Relaxed structures: I-42m NiSi3P4(102) on P3121 AlAsO4(10-12)

1 cell of NiSi3P4(102) on 1 of AlAsO4(10-12), with [010] along [1-210]; the film is strained by −3.3% and −3.8% in the plane and +3.1% along its normal. The learned potential PET-MAD placed the film on the substrate, for up to three pairs of terminations. DFT then relaxed up to 6 Å on each side of the interface, with the rest of the substrate held and the rest of the film rigid, and the same atoms of each slab alone.

The interface (18 Al, 18 As, 13 Ni, 72 O, 52 P and 39 Si atoms), relaxed in r2SCAN+rVV10:
212
Lattice="4.9585 0 0 0 14.1191 0 0 0 60.48" pbc="T T F"
O 1.952 10.131 7.376
O 4.357 2.994 7.486
Al 1.204 10.624 8.831
As 3.777 3.529 8.893
O 1.302 12.415 8.933
O 4.474 10.21 9.124
O 2.121 3.3 9.165
O 4.05 5.206 9.218
As 0.341 13.622 9.615
O 1.412 0.66 10.266
O 4.495 2.81 10.284
O 2.016 9.915 10.265
Al 1.228 2.438 10.358
O 3.898 7.851 10.415
As 3.634 9.521 10.382
Al 3.548 6.181 10.498
O 4.324 12.903 10.814
O 1.872 5.862 10.937
O 4.163 10.066 11.888
O 1.779 2.931 11.963
O 4.462 5.811 12.297
Al 3.608 13.386 12.341
O 3.748 1.005 12.433
As 1.164 6.375 12.351
O 1.234 8.024 12.451
O 1.964 12.819 12.525
As 2.744 2.165 13.088
Al 0.2 9.298 13.084
O 1.958 5.67 13.644
O 4.48 12.693 13.696
O 3.716 3.352 13.791
Al 3.6 5.103 13.814
O 1.241 10.488 13.79
As 1.114 12.169 13.824
O 1.759 1.397 14.21
O 4.201 8.425 14.269
O 1.722 12.683 15.304
O 4.238 5.591 15.363
As 3.593 8.939 15.749
Al 1.12 1.886 15.759
O 1.236 3.636 15.782
O 3.72 10.62 15.783
O 4.437 1.319 15.929
O 2.001 8.415 15.877
As 0.252 4.8 16.491
Al 2.718 11.86 16.491
O 2.001 1.185 17.105
O 4.437 8.282 17.053
As 3.593 0.662 17.232
O 1.236 5.964 17.199
Al 1.12 7.715 17.223
O 3.72 13.1 17.199
O 4.238 4.009 17.619
O 1.722 11.037 17.677
O 4.201 1.176 18.713
O 1.759 8.204 18.771
Al 3.6 4.498 19.167
O 3.716 6.249 19.191
As 1.114 11.551 19.158
O 1.241 13.232 19.191
O 1.958 3.931 19.337
O 4.48 11.027 19.285
Al 0.239 0.353 19.899
As 2.731 7.412 19.899
O 4.48 3.798 20.513
O 1.958 10.894 20.461
O 1.241 1.593 20.607
As 1.114 3.274 20.64
O 3.716 8.576 20.608
Al 3.6 10.327 20.631
O 1.759 6.621 21.027
O 4.201 13.649 21.086
O 1.722 3.788 22.121
O 4.238 10.816 22.18
As 3.593 0.044 22.566
O 3.72 1.725 22.599
Al 1.12 7.11 22.575
O 1.236 8.861 22.599
O 4.405 6.471 22.675
O 2.001 13.639 22.693
Al 2.607 2.85 23.307
As 0.284 10.073 23.304
O 4.47 13.522 23.84
O 3.587 4.149 24.022
As 3.617 5.805 23.992
O 1.278 11.217 23.991
O 1.936 6.325 24.076
Al 1.163 12.983 24.097
O 1.377 2.066 24.272
O 4.333 9.275 24.453
O 4.345 6.379 25.378
O 1.919 13.434 25.581
As 0.681 2.478 25.742
O 4.029 1.996 25.804
Al 1.013 5.853 25.796
O 0.968 4.143 25.882
Al 3.851 9.787 26.077
O 2.369 8.868 26.186
O 3.705 11.505 26.242
As 2.363 12.399 26.942
O 1.441 1.73 27.008
Al 3.133 1.28 27.223
O 1.606 6.656 27.175
O 0.042 9.163 27.256
As 1.52 8.373 27.581
O 3.336 13.719 27.756
O 3.531 2.349 28.53
O 2.636 9.427 28.672
P 0.81 4.034 29.745
P 0.408 7.787 29.667
Ni 3.962 13.068 29.653
P 0.652 0.437 29.751
Si 3.843 9.415 29.773
P 0.145 11.272 29.758
Si 4.374 2.244 29.873
Si 4.853 5.873 30.538
Ni 1.405 7.326 31.548
P 2.975 12.704 31.502
Si 1.704 0.441 31.622
Si 1.415 11.03 31.622
Si 1.826 3.889 31.711
P 2.963 5.816 31.734
P 2.653 9.117 31.689
P 3.147 2.133 31.809
P 0.502 0.419 33.544
P 0.465 7.49 33.504
Si 4.042 9.24 33.518
Si 4.113 12.758 33.533
P 0.486 3.869 33.568
Si 4.143 5.681 33.624
Ni 4.224 2.143 33.654
P 0.461 10.973 33.683
P 2.992 2.143 35.379
P 2.907 9.27 35.441
Si 1.647 0.373 35.461
Si 1.666 3.907 35.457
P 2.991 5.671 35.539
Si 1.648 7.441 35.457
Ni 1.632 10.965 35.459
P 2.903 12.662 35.475
Si 4.127 2.141 37.337
P 0.427 3.971 37.322
Ni 4.111 5.665 37.34
Si 4.127 9.193 37.342
P 0.513 10.963 37.259
Si 4.146 12.727 37.338
P 0.512 0.372 37.42
P 0.424 7.362 37.355
P 2.992 5.663 39.14
Ni 1.632 0.366 39.221
P 2.903 2.062 39.236
Si 1.647 3.893 39.223
Si 1.666 7.428 39.219
Si 1.648 10.961 39.218
P 2.907 12.79 39.203
P 2.991 9.191 39.301
P 0.513 0.364 41.021
Si 4.146 2.128 41.1
Si 4.127 5.662 41.099
P 0.427 7.491 41.084
Ni 4.111 9.186 41.102
P 0.424 10.882 41.117
Si 4.127 12.713 41.104
P 0.512 3.892 41.182
P 2.992 9.183 42.902
Si 1.648 0.362 42.98
P 2.907 2.191 42.964
Ni 1.632 3.886 42.983
P 2.903 5.583 42.998
Si 1.647 7.413 42.984
Si 1.666 10.948 42.981
P 2.991 12.711 43.063
P 0.513 3.884 44.783
P 0.427 11.011 44.845
P 0.424 0.283 44.879
Si 4.127 2.114 44.865
Si 4.146 5.648 44.861
P 0.512 7.412 44.943
Si 4.127 9.182 44.861
Ni 4.111 12.706 44.863
Si 1.666 0.349 46.742
Si 1.648 3.882 46.742
P 2.907 5.711 46.726
Ni 1.632 7.406 46.744
Si 1.647 10.933 46.746
P 2.992 12.703 46.664
P 2.991 2.112 46.824
P 2.903 9.103 46.76
Ni 4.205 2.116 48.523
P 0.437 0.37 48.624
P 0.487 3.834 48.647
Si 4.184 5.655 48.604
P 0.542 7.452 48.581
Si 4.091 9.176 48.646
Si 4.086 12.674 48.616
P 0.491 10.921 48.701
P 3.084 2.158 50.31
Si 1.75 0.402 50.505
P 3.074 5.619 50.549
P 2.84 9.313 50.514
P 2.873 12.566 50.511
Si 1.646 3.878 50.614
Si 1.651 7.36 50.623
Ni 1.32 10.961 50.761
Si 4.761 9.367 51.747
Si 4.758 12.528 51.745
Ni 4.767 5.614 51.806
P 0.628 0.36 52.41
Si 4.043 2.074 52.377
P 0.578 3.756 52.541
P 0.598 7.472 52.538
P 0.385 10.959 53.091

The strained slab of I-42m NiSi3P4(102) alone (13 Ni, 52 P and 39 Si atoms), relaxed in r2SCAN+rVV10:
104
Lattice="4.9585 0 0 0 14.1191 0 0 0 38.4" pbc="T T F"
P 0.388 7.453 7.226
P 0.349 0.583 7.719
P 0.607 10.93 7.709
P 0.383 3.955 7.952
Si 4.69 9.073 8.528
Ni 4.782 12.779 8.549
Si 4.626 5.959 8.596
Si 4.402 2.157 8.955
Ni 1.21 7.457 9.528
Si 1.374 0.117 9.635
Si 1.546 11.046 9.679
Si 1.582 3.959 9.816
P 2.761 5.881 9.82
P 2.756 9.082 9.783
P 3.014 12.726 9.75
P 2.556 2.02 10.05
Ni 4.089 2.133 11.542
P 0.403 7.479 11.584
P 0.368 0.381 11.671
P 0.304 3.905 11.692
Si 3.995 5.735 11.707
Si 4 9.212 11.662
P 0.449 10.928 11.726
Si 4.066 12.7 11.716
P 2.913 2.13 13.478
P 2.828 9.257 13.541
Si 1.569 0.36 13.561
Si 1.587 3.894 13.557
P 2.912 5.658 13.639
Si 1.569 7.428 13.556
Ni 1.553 10.952 13.559
P 2.824 12.649 13.574
Si 4.048 2.128 15.437
P 0.349 3.958 15.422
Ni 4.032 5.653 15.44
Si 4.048 9.18 15.442
P 0.434 10.95 15.359
Si 4.067 12.714 15.438
P 0.433 0.359 15.52
P 0.345 7.349 15.455
P 2.913 5.65 17.24
Ni 1.553 0.353 17.32
P 2.824 2.05 17.336
Si 1.569 3.88 17.323
Si 1.587 7.415 17.319
Si 1.569 10.948 17.318
P 2.828 12.777 17.302
P 2.912 9.178 17.401
P 0.434 0.351 19.121
Si 4.067 2.115 19.199
Si 4.048 5.649 19.199
P 0.349 7.478 19.183
Ni 4.032 9.173 19.201
P 0.345 10.869 19.217
Si 4.048 12.7 19.203
P 0.433 3.879 19.281
P 2.913 9.17 21.002
Si 1.569 0.349 21.08
P 2.828 2.178 21.064
Ni 1.553 3.873 21.082
P 2.824 5.57 21.098
Si 1.569 7.4 21.084
Si 1.587 10.935 21.08
P 2.912 12.699 21.162
P 0.434 3.871 22.883
P 0.349 10.998 22.945
P 0.345 0.27 22.979
Si 4.048 2.101 22.965
Si 4.067 5.635 22.961
P 0.433 7.399 23.043
Si 4.048 9.169 22.96
Ni 4.032 12.693 22.963
Si 1.587 0.336 24.842
Si 1.569 3.869 24.841
P 2.828 5.698 24.826
Ni 1.553 7.393 24.844
Si 1.569 10.92 24.846
P 2.913 12.691 24.764
P 2.912 2.1 24.924
P 2.824 9.09 24.86
Ni 4.126 2.103 26.623
P 0.358 0.357 26.724
P 0.408 3.821 26.747
Si 4.106 5.642 26.703
P 0.464 7.439 26.681
Si 4.012 9.163 26.746
Si 4.007 12.661 26.716
P 0.412 10.908 26.8
P 3.005 2.145 28.41
Si 1.671 0.389 28.605
P 2.995 5.606 28.648
P 2.761 9.301 28.613
P 2.794 12.553 28.611
Si 1.567 3.865 28.713
Si 1.572 7.348 28.722
Ni 1.242 10.948 28.86
Si 4.682 9.354 29.847
Si 4.68 12.515 29.845
Ni 4.688 5.601 29.905
P 0.549 0.347 30.51
Si 3.964 2.061 30.477
P 0.499 3.743 30.64
P 0.519 7.459 30.638
P 0.306 10.946 31.191
